Relaxed structures from a DFT study of W(CO)6 adsorbed on hydroxylated bixbyite Y2O3(111), with 3.1 bridging OH per nm²

They can include metastable forms and reference structures, such as a clean host or a free molecule. Learned potentials proposed many of the starting structures, and made any amorphous part.

A slab (C6H12O84WY48), relaxed in r2SCAN+rVV10 with the first 49 atoms held:
151
Lattice="14.9658 0 0 -7.4829 12.9608 0 0 0 32" pbc="T T F"
H -1.825 3.313 5.002
H 5.525 9.718 5.001
H -3.696 12.884 5
H 0.259 6.599 5.153
H -1.896 9.438 5.152
H 1.629 9.884 5.155
O -1.912 3.443 5.949
O 5.454 9.578 5.948
O -3.539 12.895 5.947
O 0.044 6.606 6.089
O -1.782 9.615 6.089
O 1.737 9.692 6.09
O 3.625 6.319 6.573
O -3.821 6.657 6.573
O 0.195 12.936 6.573
O 10.947 0.073 6.771
O 9.253 3.142 6.771
O 2.075 3.438 6.77
O 5.58 3.372 6.772
O 7.615 6.438 6.772
O 9.425 9.44 6.77
Y -1.958 5.545 7.085
Y 3.656 8.487 7.086
Y -1.699 11.879 7.085
Y 3.739 2.058 7.239
Y 7.326 2.067 7.162
Y 11.31 2.204 7.24
Y 9.509 5.306 7.162
Y 5.612 5.577 7.162
Y 7.397 8.688 7.24
Y 1.765 5.472 7.426
Y -0.001 8.637 7.362
Y -3.624 8.691 7.426
Y 1.857 11.748 7.427
Y 0.221 2.395 7.503
Y -5.519 11.567 7.505
Y 5.295 11.95 7.504
O 1.839 0.818 7.775
O 13.335 1.179 7.775
O 7.274 10.954 7.776
O 5.481 0.798 8.087
O 11.531 4.343 8.086
O -0.264 4.528 8.118
O 5.435 7.81 8.087
O 3.69 10.464 8.118
O -3.429 10.92 8.118
O -1.657 7.545 8.301
O 1.773 7.75 8.301
O -0.12 10.617 8.302
O 7.564 2.315 9.309
O 5.696 5.242 9.311
O 9.169 5.389 9.304
O 11.027 1.925 9.47
O 3.64 2.444 9.481
O 7.777 8.582 9.473
O 2.045 5.159 9.645
O -4.038 8.608 9.642
O 1.977 12.153 9.642
O 0.233 2.142 9.731
O -5.723 11.678 9.737
O 5.5 12.08 9.732
Y 2.098 0.943 10.089
Y 13.093 1.341 10.108
Y 7.251 10.661 10.112
Y 5.614 1.362 10.194
Y 10.996 4.192 10.187
Y 5.834 7.422 10.189
Y 0.009 4.32 10.321
Y -3.725 10.772 10.334
Y 3.725 10.801 10.326
Y 7.477 4.323 10.37
Y 9.136 1.226 10.462
Y 3.97 4.45 10.506
Y 1.867 7.305 10.543
Y 9.342 7.292 10.478
Y -2.101 7.662 10.524
Y 0.203 10.937 10.542
O -0.219 6.474 10.916
O 1.948 9.538 10.928
O -1.744 9.87 10.897
O 4.03 0.022 11.019
O 12.935 3.465 11.003
O 5.485 9.461 11.002
O 7.177 0.077 11.219
O 11.312 6.184 11.179
O 3.933 6.713 11.19
O 5.779 3.24 11.403
O 9.28 3.387 11.381
O 7.391 6.337 11.384
O 13.183 0.86 12.34
O 1.647 1.08 12.342
O 7.63 10.98 12.335
O 0.282 4.104 12.522
O 3.771 11.14 12.523
O 9.568 0.821 12.558
O 3.429 4.304 12.607
O 9.48 7.851 12.561
O -3.971 10.689 12.585
O -1.831 7.772 12.847
O 1.624 7.487 12.859
O 0.14 10.699 12.869
Y -1.754 3.148 13.215
Y -0.19 6.215 13.165
Y 2.16 9.687 13.174
Y -1.962 9.885 13.197
Y 5.622 9.853 13.21
Y -3.994 12.948 13.163
Y 7.464 12.942 13.289
Y 7.711 0 13.395
Y 3.645 6.452 13.428
Y -3.753 6.561 13.434
Y 9.377 3.077 13.534
Y 7.638 6.587 13.538
Y 11.35 0.14 13.579
Y 1.944 3.102 13.591
Y 5.458 3.351 13.581
Y 9.192 9.713 13.59
O 7.384 2.179 13.852
O -2.066 5.183 13.854
O 9.383 5.264 13.898
O 5.704 5.533 13.878
O 3.994 8.593 13.862
O 3.803 1.949 14.022
O 11.358 2.309 14.077
O 7.284 8.683 14.076
O -1.968 12.284 14.186
O -0.044 2.022 14.548
O -5.716 11.978 14.521
O 5.747 11.893 14.556
O 2.054 11.96 14.647
O 1.827 5.229 14.684
O -3.988 8.602 14.673
C -1.911 11.767 15.441
H -5.63 12.242 15.444
H -0.215 2.006 15.495
H -3.609 8.8 15.535
O -1.787 10.513 15.471
H 5.851 11.695 15.492
H 1.743 5.358 15.633
H 1.943 11.896 15.601
O 5.651 2.996 16.17
C 5.638 1.886 16.518
O 2.351 0.475 17.012
C 3.491 0.299 17.121
W 5.484 0.051 17.316
C 0.023 12.804 17.409
O 1.17 12.688 17.455
C -2.295 11.202 18.25
O -2.484 10.213 18.793
C 5.453 0.934 19.127
O 5.439 1.424 20.168

A slab (C6H12O84WY48), relaxed in r2SCAN+rVV10 with the first 49 atoms held:
151
Lattice="14.9658 0 0 -7.4829 12.9608 0 0 0 32" pbc="T T F"
H -1.825 3.313 5.002
H 5.525 9.718 5.001
H -3.696 12.884 5
H 0.259 6.599 5.153
H -1.896 9.438 5.152
H 1.629 9.884 5.155
O -1.912 3.443 5.949
O 5.454 9.578 5.948
O -3.539 12.895 5.947
O 0.044 6.606 6.089
O -1.782 9.615 6.089
O 1.737 9.692 6.09
O 3.625 6.319 6.573
O -3.821 6.657 6.573
O 0.195 12.936 6.573
O 10.947 0.073 6.771
O 9.253 3.142 6.771
O 2.075 3.438 6.77
O 5.58 3.372 6.772
O 7.615 6.438 6.772
O 9.425 9.44 6.77
Y -1.958 5.545 7.085
Y 3.656 8.487 7.086
Y -1.699 11.879 7.085
Y 3.739 2.058 7.239
Y 7.326 2.067 7.162
Y 11.31 2.204 7.24
Y 9.509 5.306 7.162
Y 5.612 5.577 7.162
Y 7.397 8.688 7.24
Y 1.765 5.472 7.426
Y -0.001 8.637 7.362
Y -3.624 8.691 7.426
Y 1.857 11.748 7.427
Y 0.221 2.395 7.503
Y -5.519 11.567 7.505
Y 5.295 11.95 7.504
O 1.839 0.818 7.775
O 13.335 1.179 7.775
O 7.274 10.954 7.776
O 5.481 0.798 8.087
O 11.531 4.343 8.086
O -0.264 4.528 8.118
O 5.435 7.81 8.087
O 3.69 10.464 8.118
O -3.429 10.92 8.118
O -1.657 7.545 8.301
O 1.773 7.75 8.301
O -0.12 10.617 8.302
O 7.568 2.314 9.304
O 5.702 5.246 9.308
O 9.171 5.396 9.305
O 11.024 1.926 9.471
O 3.643 2.443 9.471
O 7.774 8.585 9.482
O 2.055 5.165 9.642
O -4.039 8.605 9.639
O 1.995 12.141 9.647
O 0.233 2.155 9.731
O -5.745 11.681 9.737
O 5.496 12.072 9.739
Y 2.102 0.945 10.105
Y 13.095 1.35 10.105
Y 7.249 10.663 10.11
Y 5.617 1.337 10.188
Y 10.991 4.189 10.185
Y 5.842 7.426 10.2
Y 0.004 4.336 10.332
Y -3.743 10.785 10.321
Y 3.73 10.793 10.342
Y 7.484 4.314 10.356
Y 9.13 1.214 10.477
Y 3.98 4.43 10.467
Y 1.881 7.295 10.54
Y 9.352 7.293 10.485
Y -2.095 7.678 10.541
Y 0.203 10.942 10.522
O -0.2 6.505 10.928
O 1.95 9.532 10.924
O -1.761 9.906 10.914
O 4.024 0.016 10.998
O 12.932 3.477 10.994
O 5.49 9.457 11.054
O 7.184 0.058 11.18
O 11.315 6.186 11.179
O 3.957 6.691 11.222
O 5.785 3.225 11.392
O 9.271 3.388 11.385
O 7.396 6.329 11.38
O 13.18 0.869 12.32
O 1.655 1.113 12.331
O 7.602 10.989 12.368
O 0.272 4.123 12.523
O -4.061 10.652 12.523
O 9.538 0.819 12.562
O 3.425 4.251 12.565
O 9.489 7.836 12.584
O 3.76 11.046 12.595
O 1.714 7.478 12.843
O -1.849 7.798 12.831
O 0.174 10.634 12.844
Y -1.758 3.164 13.202
Y -0.197 6.26 13.209
Y 2.068 9.688 13.153
Y -2.001 9.995 13.165
Y -3.864 12.897 13.21
Y 0.006 0.036 13.287
Y 5.734 9.984 13.256
Y 3.604 6.272 13.406
Y -3.73 6.574 13.417
Y 0.082 12.913 13.425
Y 9.361 3.05 13.536
Y 5.462 3.303 13.549
Y 7.642 6.56 13.525
Y 11.317 0.149 13.573
Y 1.931 3.048 13.566
Y 9.2 9.716 13.585
O -2.063 5.197 13.849
O 7.352 2.184 13.91
O 9.389 5.257 13.903
O 5.687 5.493 13.884
O -1.949 12.139 13.853
O 7.279 8.659 14.037
O 3.816 1.959 14.076
O 11.353 2.31 14.071
O 3.999 8.484 14.163
O -0.044 2.05 14.546
O -5.685 11.987 14.541
O 5.803 12.08 14.525
O 1.822 5.157 14.625
O 1.984 11.993 14.648
O -3.879 8.742 14.681
O 0.11 7.628 15.421
C 4.072 8.945 15.434
H 5.688 11.645 15.377
H -0.292 2.015 15.474
H -5.596 12.171 15.48
H 1.738 5.323 15.567
H -3.7 8.743 15.625
O 4.907 9.856 15.599
H 1.915 11.873 15.599
C 1.123 7.81 15.986
O 4.106 5.292 16.82
C 3.604 6.326 16.872
W 2.748 8.168 17.082
C 2.075 10.055 17.389
O 1.712 11.13 17.587
C 4.361 8.652 18.287
C 1.72 7.512 18.689
O 5.236 8.947 18.956
O 1.134 7.133 19.604

A slab (C6H12O84WY48), relaxed in r2SCAN+rVV10 with the first 49 atoms held:
151
Lattice="14.9658 0 0 -7.4829 12.9608 0 0 0 32" pbc="T T F"
H -1.825 3.313 5.002
H 5.525 9.718 5.001
H -3.696 12.884 5
H 0.259 6.599 5.153
H -1.896 9.438 5.152
H 1.629 9.884 5.155
O -1.912 3.443 5.949
O 5.454 9.578 5.948
O -3.539 12.895 5.947
O 0.044 6.606 6.089
O -1.782 9.615 6.089
O 1.737 9.692 6.09
O 3.625 6.319 6.573
O -3.821 6.657 6.573
O 0.195 12.936 6.573
O 10.947 0.073 6.771
O 9.253 3.142 6.771
O 2.075 3.438 6.77
O 5.58 3.372 6.772
O 7.615 6.438 6.772
O 9.425 9.44 6.77
Y -1.958 5.545 7.085
Y 3.656 8.487 7.086
Y -1.699 11.879 7.085
Y 3.739 2.058 7.239
Y 7.326 2.067 7.162
Y 11.31 2.204 7.24
Y 9.509 5.306 7.162
Y 5.612 5.577 7.162
Y 7.397 8.688 7.24
Y 1.765 5.472 7.426
Y -0.001 8.637 7.362
Y -3.624 8.691 7.426
Y 1.857 11.748 7.427
Y 0.221 2.395 7.503
Y -5.519 11.567 7.505
Y 5.295 11.95 7.504
O 1.839 0.818 7.775
O 13.335 1.179 7.775
O 7.274 10.954 7.776
O 5.481 0.798 8.087
O 11.531 4.343 8.086
O -0.264 4.528 8.118
O 5.435 7.81 8.087
O 3.69 10.464 8.118
O -3.429 10.92 8.118
O -1.657 7.545 8.301
O 1.773 7.75 8.301
O -0.12 10.617 8.302
O 7.567 2.314 9.309
O 5.679 5.232 9.316
O 9.17 5.398 9.304
O 11.021 1.926 9.477
O 3.644 2.442 9.486
O 7.777 8.578 9.476
O -4.039 8.606 9.637
O 1.989 12.154 9.641
O 0.231 2.151 9.741
O 2.044 5.15 9.657
O -5.735 11.69 9.734
O 5.508 12.081 9.729
Y 2.099 0.956 10.113
Y 13.088 1.344 10.113
Y 7.25 10.664 10.113
Y 5.629 1.338 10.189
Y 10.989 4.189 10.187
Y 5.832 7.415 10.194
Y -0.013 4.334 10.319
Y 7.486 4.322 10.349
Y -3.742 10.776 10.302
Y 3.733 10.802 10.319
Y 9.126 1.212 10.502
Y 3.962 4.429 10.525
Y 1.87 7.306 10.542
Y 9.344 7.296 10.486
Y -2.1 7.68 10.537
Y 0.224 10.941 10.539
O -0.223 6.494 10.911
O 1.973 9.536 10.909
O -1.758 9.906 10.908
O 4.02 0.014 10.994
O 12.923 3.473 11
O 5.492 9.451 11.004
O 7.187 0.063 11.19
O 11.315 6.194 11.185
O 3.933 6.67 11.212
O 5.793 3.235 11.407
O 9.271 3.392 11.388
O 7.394 6.332 11.386
O 13.188 0.865 12.338
O 7.625 10.998 12.344
O 1.708 1.139 12.402
O 0.244 4.139 12.525
O -4.063 10.663 12.514
O 3.798 11.141 12.509
O 9.525 0.82 12.602
O 9.477 7.854 12.581
O 3.476 4.187 12.677
O 1.641 7.495 12.828
O -1.836 7.811 12.849
O 0.181 10.646 12.859
Y -1.967 10.007 13.145
Y -1.803 3.167 13.224
Y -0.203 6.26 13.174
Y 2.19 9.695 13.166
Y 5.63 9.864 13.212
Y -3.904 12.79 13.151
Y -0.004 0.014 13.303
Y 3.622 6.459 13.433
Y -3.736 6.592 13.427
Y 9.36 3.065 13.544
Y 5.54 3.423 13.543
Y 7.664 6.595 13.541
Y 0.1 12.891 13.462
Y 11.325 0.134 13.577
Y 1.821 3.149 13.612
Y 9.163 9.731 13.588
O -1.983 12.166 13.793
O 7.35 2.228 13.883
O -2.076 5.211 13.867
O 9.4 5.275 13.899
O 5.722 5.538 13.873
O 4.017 8.572 13.859
O 11.338 2.307 14.085
O 7.284 8.685 14.091
O 3.913 1.896 14.368
O -0.158 2.042 14.513
O 5.759 11.898 14.549
O -5.7 11.981 14.546
O 1.727 5.352 14.616
O 2.109 11.834 14.63
O -3.892 8.753 14.678
H -0.136 2.087 15.473
H 5.859 11.717 15.488
H -5.523 12.09 15.488
H 1.72 5.277 15.575
H -3.75 8.786 15.629
H 1.923 11.79 15.571
C 3.598 2.147 15.666
O 2.443 2.626 15.824
O 7.279 0.019 16.049
C 6.378 0.635 16.461
O 6.774 4.227 16.706
C 6.101 3.335 16.981
O -4.384 12.082 17.306
C 3.786 0.046 17.409
W 4.959 1.694 17.377
C 3.637 2.811 18.503
C 5.929 1.273 19.097
O 2.937 3.428 19.163
O 6.463 1.021 20.084

A slab (C6H12O84WY48), relaxed in r2SCAN+rVV10 with the first 49 atoms held:
151
Lattice="14.9658 0 0 -7.4829 12.9608 0 0 0 32" pbc="T T F"
H -1.825 3.313 5.002
H 5.525 9.718 5.001
H -3.696 12.884 5
H 0.259 6.599 5.153
H -1.896 9.438 5.152
H 1.629 9.884 5.155
O -1.912 3.443 5.949
O 5.454 9.578 5.948
O -3.539 12.895 5.947
O 0.044 6.606 6.089
O -1.782 9.615 6.089
O 1.737 9.692 6.09
O 3.625 6.319 6.573
O -3.821 6.657 6.573
O 0.195 12.936 6.573
O 10.947 0.073 6.771
O 9.253 3.142 6.771
O 2.075 3.438 6.77
O 5.58 3.372 6.772
O 7.615 6.438 6.772
O 9.425 9.44 6.77
Y -1.958 5.545 7.085
Y 3.656 8.487 7.086
Y -1.699 11.879 7.085
Y 3.739 2.058 7.239
Y 7.326 2.067 7.162
Y 11.31 2.204 7.24
Y 9.509 5.306 7.162
Y 5.612 5.577 7.162
Y 7.397 8.688 7.24
Y 1.765 5.472 7.426
Y -0.001 8.637 7.362
Y -3.624 8.691 7.426
Y 1.857 11.748 7.427
Y 0.221 2.395 7.503
Y -5.519 11.567 7.505
Y 5.295 11.95 7.504
O 1.839 0.818 7.775
O 13.335 1.179 7.775
O 7.274 10.954 7.776
O 5.481 0.798 8.087
O 11.531 4.343 8.086
O -0.264 4.528 8.118
O 5.435 7.81 8.087
O 3.69 10.464 8.118
O -3.429 10.92 8.118
O -1.657 7.545 8.301
O 1.773 7.75 8.301
O -0.12 10.617 8.302
O 7.583 2.297 9.328
O 5.708 5.228 9.314
O 9.169 5.385 9.313
O 11.012 1.924 9.498
O 3.654 2.447 9.482
O 7.78 8.576 9.477
O 2.054 5.157 9.637
O -4.044 8.602 9.637
O 0.229 2.155 9.725
O -5.741 11.686 9.729
O 5.507 12.08 9.725
O 1.987 12.161 9.657
Y 2.095 0.946 10.103
Y 13.092 1.342 10.107
Y 7.252 10.664 10.109
Y 5.62 1.322 10.197
Y 10.984 4.183 10.196
Y 5.843 7.421 10.191
Y 0.004 4.332 10.311
Y -3.744 10.786 10.326
Y 3.733 10.8 10.313
Y 7.498 4.311 10.377
Y 3.969 4.448 10.472
Y 1.878 7.304 10.536
Y 9.347 7.294 10.493
Y -2.105 7.687 10.531
Y 0.214 10.912 10.521
Y 9.121 1.218 10.559
O -0.216 6.497 10.901
O 1.976 9.523 10.903
O -1.768 9.899 10.913
O 4.008 0.025 10.993
O 12.94 3.478 10.988
O 5.491 9.456 11.002
O 7.201 0.04 11.21
O 11.312 6.19 11.185
O 3.943 6.702 11.184
O 5.814 3.202 11.442
O 9.268 3.395 11.448
O 7.389 6.327 11.401
O 13.171 0.858 12.334
O 1.614 1.119 12.333
O 7.61 10.985 12.344
O 0.286 4.143 12.512
O -4.077 10.657 12.519
O 3.785 11.17 12.493
O 3.433 4.296 12.583
O 9.476 7.847 12.589
O 9.443 0.889 12.732
O -1.834 7.796 12.836
O 0.177 10.594 12.825
O 1.644 7.473 12.853
Y -0.205 6.26 13.144
Y -1.719 3.168 13.185
Y 2.198 9.674 13.164
Y 5.634 9.872 13.205
Y -2.02 9.989 13.193
Y -3.914 12.905 13.194
Y 7.468 12.957 13.289
Y 3.635 6.468 13.424
Y -3.724 6.602 13.42
Y 0.102 12.695 13.436
Y 5.301 3.407 13.52
Y 7.648 6.587 13.549
Y 11.316 0.136 13.583
Y 1.913 3.085 13.575
Y 9.169 9.739 13.581
Y 9.501 3.119 13.661
O -1.982 12.164 13.735
O -2.064 5.196 13.844
O 9.423 5.304 13.925
O 5.689 5.521 13.923
O 4.021 8.586 13.852
O 3.766 1.987 14.067
O 11.429 2.328 14.057
O 7.273 8.677 14.079
O 7.141 2.076 14.236
O -0.046 2.042 14.55
O -5.74 11.977 14.536
O 2.113 11.729 14.601
O 5.724 11.913 14.556
O 1.888 5.215 14.69
O -3.86 8.772 14.662
H -5.513 12.196 15.445
C 7.639 1.808 15.465
H -0.284 2.05 15.481
H 5.814 11.719 15.493
H 1.795 5.346 15.638
H -3.663 8.799 15.602
H 1.981 11.658 15.55
O 8.655 2.481 15.765
O -0.85 10.363 15.788
C -0.678 11.454 16.173
O 3.771 0.087 16.382
C 4.898 0.271 16.553
W 6.866 0.311 17.023
C 8.858 0.168 17.473
O 9.975 0.038 17.701
C 6.578 2.084 18.037
O 6.36 3.05 18.608
C -1.049 12.312 18.726
O -1.283 11.78 19.72
